Relaxed structures: NiIn with Pd on 1 of 12 Ni sites and Pb on 1 of 12 In sites

The cell and atoms relaxed within their starting symmetry. The learned potential PET-MAD chose the sites of any additives.

The crystal (In11Ni11PbPd), relaxed in r2SCAN:
{"group": "Cm", "cell": {"a": 10.511, "b": 8.72, "c": 10.514, "beta": 119.8}, "sites": [["In", "2a", 0.0005, 0, 0.9996], ["In", "2a", 0.0045, 0, 0.505], ["In", "2a", 0.4954, 0, 0.9953], ["In", "4b", 0.1647, 0.2471, 0.3371], ["In", "4b", 0.1658, 0.2488, 0.8325], ["In", "4b", 0.3344, 0.248, 0.1608], ["In", "4b", 0.3352, 0.2496, 0.6696], ["Ni", "2a", 0.0007, 0.5, 0.7515], ["Ni", "2a", 0.0034, 0, 0.2487], ["Ni", "2a", 0.2479, 0, 0.2474], ["Ni", "2a", 0.2484, 0, 0.9987], ["Ni", "2a", 0.2497, 0, 0.5017], ["Ni", "2a", 0.2499, 0.5, 0.9946], ["Ni", "2a", 0.25, 0, 0.7499], ["Ni", "2a", 0.2521, 0.5, 0.7523], ["Ni", "2a", 0.2524, 0.5, 0.5056], ["Ni", "2a", 0.4959, 0, 0.2487], ["Ni", "2a", 0.4997, 0.5, 0.7507], ["Pb", "2a", 0.4994, 0, 0.5001], ["Pd", "2a", 0.2501, 0.5, 0.2502]]}
